Relaxed point defects in ZnOHCl (Pbca)

Each is one defect in a periodic cell, named by the atoms that it adds and removes. Nearby atoms may have rearranged, and its site needn't be the most stable one. Unless it was free, the lattice is the bulk crystal's, which may come from another functional.

F in place of one O atom (Cl32FH32O31Zn32, charge +1), relaxed in r2SCAN+rVV10:
128
Lattice="-6.5324 0 11.2134 -6.5324 0 -11.2134 -6.5324 -11.6292 0" pbc="T T T"
Cl -13.676 -11.141 -9.688
H -13.974 -11.018 -7.415
H -7.432 -5.186 -7.409
H -8.883 -2.278 -7.402
Cl -12.371 -8.293 -7.226
Cl -10.491 -5.378 -7.215
Cl -5.816 -2.461 -7.198
O -13.956 -11.04 -6.441
O -8.903 -8.124 -6.44
O -7.415 -5.204 -6.433
O -8.904 -2.299 -6.425
Zn -12.25 -10.302 -5.629
Zn -8.916 -10.002 -5.563
Zn -10.635 -7.412 -5.638
Zn -7.376 -7.102 -5.615
Zn -12.224 -4.513 -5.631
Zn -8.951 -4.2 -5.603
Zn -10.638 -1.603 -5.63
Zn -7.368 -1.307 -5.581
O -10.677 -9.336 -4.825
O -12.181 -6.421 -4.803
O -10.688 -3.504 -4.806
O -5.63 -0.579 -4.802
Cl -13.758 -9.165 -4.029
Cl -9.102 -6.257 -4.021
Cl -7.223 -3.337 -4.01
Cl -9.097 -0.436 -3.989
H -10.706 -9.354 -3.848
H -12.161 -6.439 -3.828
H -10.708 -3.519 -3.831
H -5.616 -0.582 -3.825
H -13.863 -9.287 -1.865
H -7.564 -9.241 -1.877
H -15.472 -6.445 -1.8
H -8.922 -6.409 -1.815
H -13.96 -3.524 -1.791
H -7.432 -3.5 -1.793
H -2.352 -0.627 -1.81
H -8.976 -0.514 -1.732
Cl -10.526 -9.149 -1.635
Cl -5.815 -6.28 -1.578
Cl -12.369 -6.222 -1.595
Cl -10.488 -3.385 -1.635
Cl -3.966 -3.339 -1.585
Cl -5.881 -0.452 -1.59
Cl -17.025 -9.28 -1.482
Cl -12.307 -0.394 -1.512
O -13.87 -9.267 -0.886
O -7.513 -9.257 -0.9
O -15.471 -6.431 -0.822
O -8.934 -6.393 -0.838
O -13.954 -3.509 -0.814
O -7.42 -3.485 -0.815
O -2.368 -0.594 -0.833
O -8.992 -0.531 -0.752
Zn -5.815 -9.986 -0.144
Zn -10.614 -1.533 -0.131
Zn -15.349 -10.272 -0.024
Zn -8.989 -10.309 -0.035
Zn -12.184 -9.996 -0.031
Zn -13.884 -7.384 -0.026
Zn -7.4 -7.39 0.011
Zn -10.642 -7.103 0.002
Zn -4.123 -7.113 0.034
Zn -15.509 -4.514 -0.016
Zn -8.939 -4.518 0.02
Zn -12.257 -4.259 0.027
Zn -5.686 -4.2 0.004
Zn -13.93 -1.625 0.046
Zn -7.362 -1.591 0.024
Zn -4.104 -1.305 -0.022
O -10.68 -11.033 0.808
O -5.666 -8.178 0.8
O -12.176 -8.108 0.826
O -10.68 -5.201 0.834
O -4.152 -5.218 0.84
O -12.174 -2.332 0.828
O -5.632 -2.308 0.836
F -17.172 -11.115 1.148
Cl -13.748 -11.19 1.579
Cl -15.648 -8.369 1.554
Cl -9.107 -8.291 1.581
Cl -13.798 -5.405 1.594
Cl -7.226 -5.39 1.586
Cl -9.097 -2.462 1.589
Cl -2.556 -2.449 1.607
H -10.689 -11.008 1.786
H -5.672 -8.206 1.778
H -12.161 -8.092 1.803
H -10.688 -5.189 1.811
H -4.161 -5.183 1.817
H -12.12 -2.307 1.804
H -5.611 -2.293 1.813
H -17.145 -11.117 2.167
H -13.987 -11.012 3.811
H -15.409 -8.125 3.798
H -8.906 -8.11 3.805
H -7.447 -5.192 3.807
H -8.923 -2.292 3.828
Cl -17.027 -11.18 3.925
Cl -10.495 -11.193 3.997
Cl -12.366 -8.291 4.008
Cl -10.494 -5.376 4.011
Cl -5.851 -2.461 4.007
O -13.959 -11.034 4.786
O -8.919 -8.13 4.781
O -7.424 -5.211 4.782
O -8.93 -2.307 4.803
Zn -12.213 -10.323 5.572
Zn -8.962 -10.034 5.606
Zn -10.641 -7.418 5.597
Zn -7.381 -7.114 5.596
Zn -12.219 -4.519 5.595
Zn -8.955 -4.219 5.634
Zn -10.651 -1.646 5.639
Zn -7.371 -1.311 5.624
O -10.681 -9.324 6.432
O -12.183 -6.417 6.427
O -5.641 -0.59 6.424
O -10.684 -3.53 6.452
Cl -13.743 -9.159 7.202
Cl -9.098 -6.265 7.212
Cl -7.227 -3.338 7.21
Cl -9.108 -0.428 7.195
H -10.703 -9.366 7.405
H -12.17 -6.434 7.403
H -10.704 -3.559 7.428
H -5.61 -0.597 7.397

F in place of one O atom (Cl32FH32O31Zn32, charge -1), loosely relaxed in r2SCAN+rVV10:
128
Lattice="-6.5324 0 11.2134 -6.5324 0 -11.2134 -6.5324 -11.6292 0" pbc="T T T"
Cl -13.677 -11.21 -9.661
H -12.039 -8.322 -9.565
H -7.488 -5.11 -7.469
H -13.949 -10.898 -7.369
H -8.972 -8.048 -7.419
H -8.955 -2.164 -7.419
Cl -10.564 -5.261 -7.253
Cl -12.451 -8.156 -7.21
Cl -5.92 -2.337 -7.138
Cl -10.674 -10.926 -6.964
O -7.486 -5.112 -6.492
O -14.002 -10.916 -6.395
O -8.997 -8.009 -6.443
O -8.992 -2.19 -6.443
Zn -10.745 -7.295 -5.654
Zn -5.764 -4.377 -5.654
Zn -9.039 -4.104 -5.683
Zn -7.452 -6.997 -5.641
Zn -7.466 -1.18 -5.57
Zn -9.066 -9.88 -5.53
Zn -4.19 -1.426 -5.502
Zn -12.303 -10.19 -5.445
O -12.285 -6.257 -4.841
O -10.749 -3.408 -4.815
O -10.76 -9.096 -4.672
O -5.767 -0.495 -4.664
Cl -9.167 -6.134 -4.059
Cl -13.866 -9.043 -3.99
Cl -7.302 -3.279 -4.049
Cl -9.179 -0.355 -3.983
H -12.279 -6.291 -3.864
Cl -2.617 -0.301 -3.939
H -10.733 -3.475 -3.838
H -10.75 -9.053 -3.696
H -5.789 -0.564 -3.69
H -7.545 -9.338 -1.862
H -15.351 -6.491 -1.889
H -8.817 -6.535 -1.883
H -7.199 -3.612 -1.912
H -13.927 -9.475 -1.798
H -13.855 -3.477 -1.83
H -2.319 -0.646 -1.784
Cl -16.896 -9.268 -1.692
Cl -5.713 -6.355 -1.687
Cl -12.325 -6.341 -1.68
Cl -10.411 -3.421 -1.694
Cl -10.507 -9.257 -1.571
Cl -3.859 -3.389 -1.622
Cl -12.329 -0.463 -1.619
Cl -5.893 -0.548 -1.522
H -9.442 -1.065 -1.242
O -7.447 -9.354 -0.89
O -15.361 -6.477 -0.912
O -8.835 -6.509 -0.906
O -7.255 -3.641 -0.937
O -13.82 -3.5 -0.855
O -13.914 -9.441 -0.822
O -2.326 -0.658 -0.807
O -9.045 -0.813 -0.39
Zn -8.909 -4.604 -0.23
Zn -13.846 -7.494 -0.07
Zn -10.602 -7.213 -0.086
Zn -15.347 -4.569 -0.052
Zn -12.067 -4.166 -0.095
Zn -15.446 -10.43 0.022
Zn -8.908 -10.4 0.042
Zn -7.282 -7.487 -0.027
Zn -5.588 -4.337 -0.022
Zn -7.337 -1.809 0.035
Zn -13.739 -1.585 -0.017
Zn -4.023 -1.4 0.022
Zn -12.21 -10.129 0.062
O -5.527 -8.278 0.675
O -10.653 -5.331 0.695
O -10.642 -11.121 0.841
F -17.241 -10.82 0.837
O -12.156 -8.195 0.794
O -3.99 -5.293 0.755
O -5.551 -2.435 0.823
O -12.042 -2.35 0.904
Zn -10.338 -1.268 1.208
Cl -6.904 -5.709 1.539
Cl -13.678 -5.412 1.534
Cl -13.718 -11.274 1.64
Cl -15.543 -8.322 1.553
Cl -9.086 -8.339 1.561
Cl -8.632 -3.177 1.62
Cl -2.442 -2.509 1.59
H -10.628 -5.272 1.668
H -4.031 -5.277 1.731
H -10.661 -11.1 1.818
H -12.161 -8.116 1.768
H -12.274 -2.481 1.845
H -5.554 -2.418 1.8
H -9.953 -1.045 2.682
H -7.466 -5.08 3.689
H -14.09 -10.88 3.812
H -8.969 -8.043 3.758
H -9.214 -1.838 3.789
Cl -10.592 -5.27 3.934
Cl -10.564 -11.087 4.001
Cl -12.433 -8.183 3.983
Cl -5.888 -2.346 4.006
O -8.987 -8.025 4.735
O -7.502 -5.067 4.665
O -9.044 -2.08 4.738
O -14.053 -10.887 4.789
Zn -9.055 -4.018 5.381
Zn -7.456 -6.962 5.511
Zn -5.781 -4.365 5.549
Zn -12.309 -10.21 5.573
Zn -9.027 -9.923 5.593
Zn -10.696 -7.304 5.572
Zn -4.174 -1.488 5.637
Zn -7.466 -1.164 5.577
O -10.754 -9.213 6.393
O -12.247 -6.29 6.372
O -10.72 -3.401 6.389
O -5.74 -0.474 6.415
Cl -9.152 -6.144 7.12
Cl -7.34 -3.234 7.116
Cl -13.819 -9.022 7.196
H -12.22 -6.321 7.35
H -10.746 -9.248 7.371
H -10.656 -3.51 7.357
H -5.739 -0.486 7.394
Zn -12.205 -10.109 10.95
Zn -10.541 -7.198 11.143

F in place of one O atom (Cl32FH32O31Zn32, atomic moments summing to 0.7 μB), relaxed in r2SCAN+rVV10:
128
Lattice="-6.5324 0 11.2134 -6.5324 0 -11.2134 -6.5324 -11.6292 0" pbc="T T T"
H -13.966 -11.005 -7.422
H -8.9 -8.106 -7.446
H -7.443 -5.152 -7.431
H -8.924 -2.247 -7.39
Cl -10.497 -11.181 -7.169
Cl -12.368 -8.278 -7.243
Cl -10.507 -5.347 -7.224
Cl -5.86 -2.451 -7.174
O -8.919 -8.106 -6.47
O -7.433 -5.182 -6.455
O -13.962 -11.013 -6.445
O -8.933 -2.276 -6.414
Zn -10.653 -7.396 -5.671
Zn -12.248 -10.299 -5.613
Zn -8.948 -9.984 -5.589
Zn -7.386 -7.082 -5.647
Zn -12.232 -4.482 -5.626
Zn -8.968 -4.183 -5.609
Zn -10.644 -1.58 -5.555
Zn -7.402 -1.27 -5.569
O -10.693 -9.289 -4.811
O -12.19 -6.394 -4.823
O -10.69 -3.494 -4.774
O -5.672 -0.565 -4.765
Cl -13.778 -9.129 -4.04
Cl -9.112 -6.243 -4.049
Cl -7.247 -3.332 -4.009
Cl -9.111 -0.405 -3.982
Cl -2.576 -0.401 -3.991
H -10.707 -9.3 -3.834
H -12.176 -6.425 -3.846
H -10.695 -3.539 -3.796
H -4.198 -3.502 -3.791
H -5.67 -0.577 -3.789
H -7.543 -9.274 -1.883
H -8.906 -6.448 -1.858
H -13.921 -9.325 -1.847
H -15.415 -6.385 -1.827
H -13.948 -3.493 -1.81
H -7.391 -3.479 -1.809
H -2.373 -0.608 -1.813
Cl -16.974 -9.15 -1.667
Cl -10.523 -9.175 -1.633
Cl -12.351 -6.248 -1.634
Cl -5.807 -6.229 -1.636
Cl -10.456 -3.35 -1.614
Cl -3.938 -3.323 -1.589
Cl -5.899 -0.455 -1.577
H -9.255 -0.775 -1.519
Cl -12.309 -0.413 -1.542
O -13.914 -9.301 -0.87
O -7.478 -9.274 -0.908
O -15.427 -6.386 -0.851
O -8.91 -6.425 -0.881
O -13.914 -3.477 -0.833
O -7.39 -3.486 -0.831
O -2.372 -0.593 -0.836
O -9.042 -0.623 -0.58
Zn -8.942 -4.533 -0.087
Zn -12.158 -4.18 -0.092
Zn -15.451 -10.259 -0.035
Zn -8.953 -10.325 -0.015
Zn -12.21 -10.021 -0.026
Zn -13.88 -7.391 -0.032
Zn -7.364 -7.402 -0.03
Zn -10.626 -7.119 -0.03
Zn -4.088 -7.094 -0.037
Zn -15.443 -4.496 0.026
Zn -5.664 -4.208 -0.014
Zn -13.85 -1.569 -0.034
Zn -7.353 -1.605 0.028
Zn -4.077 -1.314 0.004
Zn -10.552 -1.203 0.644
O -5.626 -8.145 0.724
O -10.682 -11.033 0.806
F -17.237 -10.767 0.821
O -12.171 -8.12 0.796
O -10.654 -5.219 0.782
O -4.117 -5.208 0.813
O -5.617 -2.314 0.837
O -12.159 -2.329 0.878
Cl -7.177 -11.151 1.528
Cl -15.603 -8.269 1.543
Cl -7.184 -5.443 1.545
Cl -13.776 -11.179 1.592
Cl -9.101 -8.291 1.561
Cl -13.719 -5.362 1.572
Cl -2.518 -2.448 1.599
H -5.606 -8.201 1.698
Cl -8.924 -2.65 1.71
H -10.698 -11.007 1.783
H -12.162 -8.095 1.772
H -10.67 -5.19 1.758
H -4.145 -5.203 1.789
H -12.296 -2.413 1.844
H -5.596 -2.305 1.814
H -10.703 -0.748 2.414
H -13.981 -11.002 3.807
H -8.903 -8.084 3.768
H -7.452 -5.147 3.792
H -8.877 -2.301 3.856
Cl -10.509 -11.175 3.998
Cl -12.377 -8.257 3.974
Cl -10.504 -5.339 3.998
Cl -5.834 -2.436 4.035
O -8.919 -8.095 4.745
O -13.958 -11.007 4.783
O -7.43 -5.179 4.767
O -8.916 -2.287 4.832
Zn -12.223 -10.304 5.573
Zn -8.971 -9.996 5.581
Zn -10.65 -7.384 5.554
Zn -7.377 -7.089 5.562
Zn -12.237 -4.483 5.589
Zn -8.971 -4.192 5.643
Zn -10.651 -1.575 5.634
Zn -7.38 -1.271 5.639
O -10.691 -9.283 6.392
O -12.193 -6.389 6.396
O -10.706 -3.479 6.446
O -5.662 -0.557 6.453
Cl -13.76 -9.121 7.176
Cl -9.109 -6.229 7.174
Cl -7.23 -3.331 7.218
H -10.694 -9.3 7.369
H -12.181 -6.415 7.372
H -5.649 -0.551 7.43
Zn -12.264 -9.993 10.998

F in place of one O atom (Cl32FH32O31Zn32, charge +1), relaxed in HSE06:
128
Lattice="-6.5324 0 11.2134 -6.5324 0 -11.2134 -6.5324 -11.6292 0" pbc="T T T"
H -13.96 -11.021 -7.428
H -7.416 -5.186 -7.417
H -8.901 -2.281 -7.411
Cl -12.362 -8.294 -7.216
Cl -10.503 -5.378 -7.204
Cl -5.806 -2.461 -7.187
O -13.951 -11.042 -6.458
O -8.905 -8.125 -6.458
O -7.41 -5.208 -6.446
O -8.91 -2.305 -6.44
Zn -12.247 -10.307 -5.617
Zn -8.918 -10 -5.584
Zn -10.635 -7.413 -5.633
Zn -7.368 -7.104 -5.628
Zn -12.225 -4.512 -5.611
Zn -8.955 -4.206 -5.615
Zn -10.635 -1.602 -5.607
Zn -7.367 -1.307 -5.605
O -10.675 -9.329 -4.813
O -12.183 -6.419 -4.792
O -10.684 -3.502 -4.789
O -5.635 -0.577 -4.785
Cl -13.765 -9.162 -4.039
Cl -9.093 -6.259 -4.036
Cl -7.233 -3.339 -4.023
Cl -9.091 -0.436 -4.001
H -10.695 -9.347 -3.841
H -12.174 -6.44 -3.821
H -10.693 -3.52 -3.82
H -5.635 -0.576 -3.813
H -13.84 -9.28 -1.876
H -7.566 -9.228 -1.894
H -15.494 -6.449 -1.801
H -8.935 -6.408 -1.821
H -13.948 -3.516 -1.793
H -7.423 -3.495 -1.8
H -2.363 -0.632 -1.809
H -8.988 -0.517 -1.742
Cl -10.54 -9.151 -1.624
Cl -5.801 -6.274 -1.564
Cl -12.359 -6.22 -1.586
Cl -10.499 -3.383 -1.627
Cl -3.979 -3.338 -1.569
Cl -5.868 -0.45 -1.58
Cl -17.025 -9.283 -1.483
Cl -12.294 -0.416 -1.494
O -13.858 -9.26 -0.904
O -7.52 -9.246 -0.922
O -15.48 -6.43 -0.829
O -8.937 -6.391 -0.848
O -13.955 -3.501 -0.821
O -7.424 -3.478 -0.827
O -2.37 -0.595 -0.838
O -8.997 -0.53 -0.767
Zn -5.838 -9.982 -0.163
Zn -15.337 -10.269 -0.055
Zn -8.994 -10.31 -0.061
Zn -10.604 -1.552 -0.125
Zn -12.182 -9.992 -0.007
Zn -13.879 -7.382 -0.046
Zn -7.392 -7.384 -0.01
Zn -10.634 -7.106 0.016
Zn -15.514 -4.514 -0.028
Zn -8.94 -4.525 0.003
Zn -5.696 -4.2 0.015
Zn -13.927 -1.62 0.047
Zn -7.359 -1.585 0.007
Zn -4.103 -1.304 0.006
Zn -4.127 -7.102 0.068
Zn -12.274 -4.262 0.051
O -10.673 -11.031 0.822
O -5.673 -8.183 0.803
O -12.18 -8.108 0.838
O -10.679 -5.202 0.845
O -12.171 -2.335 0.836
O -5.64 -2.31 0.848
O -4.152 -5.212 0.854
F -17.17 -11.125 1.195
Cl -7.154 -11.136 1.504
Cl -15.635 -8.381 1.535
Cl -13.765 -11.172 1.556
Cl -9.093 -8.289 1.565
Cl -13.813 -5.408 1.588
Cl -7.238 -5.391 1.575
Cl -9.091 -2.462 1.576
Cl -2.547 -2.444 1.598
H -10.67 -11.006 1.793
H -5.69 -8.219 1.775
H -12.176 -8.089 1.81
H -10.675 -5.189 1.817
H -4.148 -5.173 1.826
H -12.125 -2.307 1.807
H -5.629 -2.293 1.82
H -17.14 -11.124 2.193
H -13.971 -11.016 3.799
H -15.421 -8.127 3.786
H -8.921 -8.11 3.796
H -7.431 -5.195 3.799
H -8.938 -2.295 3.821
Cl -17.024 -11.185 3.969
Cl -10.499 -11.195 4.007
Cl -12.353 -8.289 4.022
Cl -10.503 -5.378 4.025
Cl -5.839 -2.462 4.019
O -13.954 -11.037 4.768
O -8.92 -8.131 4.767
O -7.416 -5.219 4.769
O -8.933 -2.314 4.791
Zn -12.212 -10.329 5.576
Zn -8.965 -10.033 5.587
Zn -10.635 -7.417 5.622
Zn -7.375 -7.119 5.585
Zn -12.223 -4.515 5.617
Zn -8.957 -4.221 5.614
Zn -7.371 -1.31 5.605
Zn -10.641 -1.646 5.671
O -10.678 -9.324 6.442
O -12.185 -6.413 6.442
O -5.644 -0.588 6.44
O -10.679 -3.529 6.47
Cl -13.752 -9.157 7.186
Cl -9.085 -6.268 7.199
Cl -7.233 -3.342 7.198
Cl -9.099 -0.425 7.191
H -10.688 -9.368 7.409
H -12.185 -6.432 7.413
H -10.689 -3.563 7.44
H -5.626 -0.594 7.409

F in place of one O atom (Cl32FH32O31Zn32, atomic moments summing to 0.6 μB), relaxed in HSE06:
128
Lattice="-6.5324 0 11.2134 -6.5324 0 -11.2134 -6.5324 -11.6292 0" pbc="T T T"
H -8.911 -8.112 -7.452
H -13.952 -11.007 -7.429
H -7.431 -5.154 -7.44
H -8.935 -2.247 -7.399
Cl -10.508 -11.186 -7.16
Cl -12.363 -8.274 -7.23
Cl -10.516 -5.346 -7.21
Cl -5.848 -2.445 -7.159
O -13.956 -11.016 -6.458
O -8.923 -8.11 -6.481
O -7.429 -5.183 -6.469
O -8.935 -2.279 -6.429
Zn -10.652 -7.396 -5.654
Zn -7.382 -7.083 -5.665
Zn -12.244 -10.297 -5.599
Zn -8.957 -9.99 -5.609
Zn -12.236 -4.481 -5.609
Zn -8.973 -4.185 -5.625
Zn -7.4 -1.27 -5.583
Zn -10.639 -1.58 -5.537
O -10.689 -9.284 -4.789
O -12.195 -6.392 -4.809
O -10.689 -3.492 -4.76
O -5.674 -0.562 -4.75
Cl -13.784 -9.129 -4.056
Cl -9.103 -6.245 -4.063
Cl -7.256 -3.333 -4.023
Cl -9.108 -0.407 -3.994
Cl -2.566 -0.4 -4
H -10.697 -9.292 -3.818
H -12.189 -6.422 -3.838
H -10.686 -3.538 -3.788
H -4.183 -3.5 -3.783
H -5.68 -0.575 -3.779
H -13.911 -9.323 -1.854
H -7.531 -9.27 -1.888
H -8.917 -6.446 -1.863
H -15.425 -6.381 -1.834
H -13.938 -3.488 -1.82
H -7.38 -3.477 -1.818
H -2.384 -0.604 -1.82
Cl -16.988 -9.148 -1.654
Cl -10.526 -9.178 -1.613
Cl -12.343 -6.247 -1.62
Cl -5.796 -6.23 -1.62
Cl -10.465 -3.351 -1.611
Cl -3.948 -3.322 -1.574
Cl -5.886 -0.453 -1.565
H -9.256 -0.767 -1.536
Cl -12.299 -0.412 -1.531
O -13.912 -9.299 -0.882
O -7.474 -9.272 -0.918
O -15.43 -6.381 -0.863
O -8.914 -6.421 -0.891
O -13.911 -3.472 -0.849
O -7.387 -3.483 -0.846
O -2.377 -0.587 -0.849
O -9.039 -0.623 -0.602
Zn -5.733 -9.998 -0.196
Zn -15.459 -10.262 -0.06
Zn -8.951 -4.525 -0.106
Zn -12.159 -4.179 -0.081
Zn -13.849 -1.566 -0.052
Zn -8.957 -10.323 -0.024
Zn -12.213 -10.022 -0.009
Zn -13.875 -7.39 -0.05
Zn -7.358 -7.399 -0.045
Zn -10.626 -7.121 -0.015
Zn -4.085 -7.094 -0.02
Zn -15.447 -4.491 0.005
Zn -5.669 -4.208 0.003
Zn -7.348 -1.603 0.011
Zn -4.076 -1.314 0.02
Zn -10.552 -1.22 0.627
O -5.627 -8.15 0.739
O -10.68 -11.037 0.824
F -17.233 -10.789 0.834
O -12.173 -8.123 0.813
O -10.654 -5.223 0.798
O -4.114 -5.209 0.826
O -12.165 -2.331 0.892
O -5.62 -2.317 0.854
Cl -7.185 -11.153 1.517
Cl -15.593 -8.273 1.525
Cl -9.091 -8.288 1.548
Cl -7.198 -5.436 1.528
Cl -13.789 -11.174 1.573
Cl -13.728 -5.358 1.552
Cl -2.511 -2.446 1.582
H -5.614 -8.206 1.709
Cl -8.925 -2.632 1.695
H -10.687 -11.012 1.796
H -12.172 -8.097 1.784
H -10.661 -5.194 1.768
H -4.134 -5.204 1.797
H -5.609 -2.306 1.825
H -12.308 -2.415 1.851
H -10.699 -0.76 2.445
H -13.97 -11.005 3.798
H -8.914 -8.088 3.759
H -7.44 -5.148 3.779
H -8.892 -2.299 3.846
Cl -10.514 -11.176 4.015
Cl -12.367 -8.259 3.991
Cl -10.509 -5.336 4.015
Cl -5.828 -2.433 4.052
O -8.921 -8.099 4.731
O -7.427 -5.18 4.749
O -13.954 -11.013 4.769
O -8.92 -2.288 4.817
Zn -7.373 -7.089 5.541
Zn -12.225 -10.306 5.588
Zn -8.972 -9.999 5.565
Zn -10.646 -7.385 5.571
Zn -12.24 -4.48 5.608
Zn -8.97 -4.191 5.629
Zn -7.377 -1.273 5.628
Zn -10.645 -1.57 5.656
O -10.687 -9.283 6.405
O -12.195 -6.386 6.409
O -10.701 -3.476 6.459
O -5.661 -0.557 6.467
Cl -13.772 -9.125 7.158
Cl -9.099 -6.233 7.159
Cl -7.235 -3.331 7.205
H -10.683 -9.298 7.377
H -12.19 -6.412 7.38
H -5.658 -0.551 7.439

F in place of one O atom (Cl32FH32O31Zn32, charge -1), relaxed in HSE06:
128
Lattice="-6.5324 0 11.2134 -6.5324 0 -11.2134 -6.5324 -11.6292 0" pbc="T T T"
Cl -13.684 -11.214 -9.667
H -12.048 -8.326 -9.556
H -7.477 -5.103 -7.481
H -13.945 -10.894 -7.37
H -8.983 -8.047 -7.43
H -8.967 -2.159 -7.423
Cl -12.446 -8.144 -7.204
Cl -10.57 -5.251 -7.243
Cl -5.914 -2.334 -7.129
Cl -10.682 -10.943 -6.965
O -8.999 -8.008 -6.46
O -7.485 -5.103 -6.509
O -8.99 -2.187 -6.452
O -14.007 -10.914 -6.402
Zn -7.451 -6.987 -5.667
Zn -9.041 -4.098 -5.69
Zn -9.072 -9.878 -5.551
Zn -10.739 -7.289 -5.643
Zn -5.768 -4.375 -5.639
Zn -7.46 -1.174 -5.576
Zn -4.186 -1.428 -5.493
Zn -12.312 -10.189 -5.426
O -12.289 -6.25 -4.833
O -10.751 -3.401 -4.803
O -10.76 -9.092 -4.664
O -5.764 -0.491 -4.653
Cl -9.157 -6.131 -4.072
Cl -7.305 -3.274 -4.056
Cl -13.881 -9.036 -3.999
Cl -9.179 -0.351 -3.998
Cl -2.612 -0.299 -3.956
H -12.292 -6.285 -3.861
H -10.726 -3.471 -3.833
H -10.742 -9.047 -3.695
H -5.792 -0.562 -3.685
H -7.535 -9.342 -1.868
H -15.358 -6.496 -1.893
H -8.828 -6.539 -1.888
H -7.192 -3.616 -1.914
H -13.911 -9.474 -1.808
H -13.843 -3.481 -1.842
H -2.329 -0.647 -1.79
Cl -16.9 -9.27 -1.683
Cl -5.704 -6.361 -1.677
Cl -12.313 -6.347 -1.668
Cl -10.419 -3.43 -1.698
Cl -10.508 -9.264 -1.556
Cl -3.863 -3.396 -1.613
Cl -12.319 -0.465 -1.617
Cl -5.88 -0.552 -1.513
H -9.443 -1.061 -1.235
O -7.447 -9.357 -0.901
O -15.359 -6.481 -0.922
O -8.838 -6.511 -0.917
O -7.256 -3.642 -0.946
O -13.819 -3.504 -0.872
O -13.907 -9.436 -0.838
O -2.325 -0.657 -0.819
O -9.04 -0.817 -0.389
Zn -8.911 -4.607 -0.241
Zn -13.836 -7.495 -0.08
Zn -17.069 -7.203 -0.056
Zn -10.595 -7.219 -0.067
Zn -15.351 -4.573 -0.072
Zn -12.068 -4.168 -0.083
Zn -15.442 -10.435 -0.005
Zn -8.914 -10.404 0.035
Zn -7.28 -7.49 -0.04
Zn -5.595 -4.339 -0.007
Zn -7.333 -1.813 0.023
Zn -13.737 -1.594 -0.033
Zn -4.016 -1.407 0.03
Zn -12.213 -10.133 0.076
O -5.529 -8.284 0.689
O -10.646 -5.336 0.71
F -17.234 -10.828 0.847
O -12.153 -8.203 0.81
O -3.988 -5.299 0.766
O -5.548 -2.441 0.833
O -10.641 -11.134 0.856
O -12.047 -2.356 0.924
Zn -10.34 -1.277 1.221
Cl -15.534 -8.327 1.539
Cl -6.915 -5.707 1.536
Cl -13.679 -5.405 1.519
Cl -13.73 -11.272 1.634
Cl -9.079 -8.348 1.557
Cl -8.633 -3.173 1.604
Cl -2.436 -2.515 1.581
H -10.615 -5.279 1.678
H -4.016 -5.283 1.736
H -10.651 -11.113 1.827
H -12.168 -8.123 1.778
H -5.564 -2.423 1.804
H -12.291 -2.487 1.856
H -9.928 -1.039 2.696
H -7.458 -5.075 3.684
H -14.08 -10.876 3.806
H -8.986 -8.041 3.751
H -9.215 -1.845 3.787
Cl -10.603 -5.266 3.941
Cl -10.569 -11.086 4.016
Cl -12.428 -8.183 3.995
Cl -5.885 -2.334 4.019
O -8.995 -8.023 4.722
O -7.503 -5.063 4.654
O -9.046 -2.08 4.732
O -14.05 -10.886 4.777
Zn -9.061 -4.013 5.366
Zn -7.455 -6.958 5.492
Zn -12.309 -10.208 5.585
Zn -9.031 -9.913 5.586
Zn -10.7 -7.304 5.584
Zn -5.789 -4.359 5.562
Zn -7.466 -1.158 5.565
Zn -4.167 -1.485 5.654
O -10.754 -9.206 6.41
O -12.253 -6.285 6.384
O -10.72 -3.396 6.397
O -5.741 -0.469 6.428
Cl -9.15 -6.143 7.107
Cl -7.352 -3.225 7.104
Cl -13.827 -9.021 7.178
H -10.739 -9.24 7.382
H -12.235 -6.316 7.356
H -10.646 -3.503 7.359
H -5.752 -0.481 7.401
Zn -12.208 -10.112 10.963
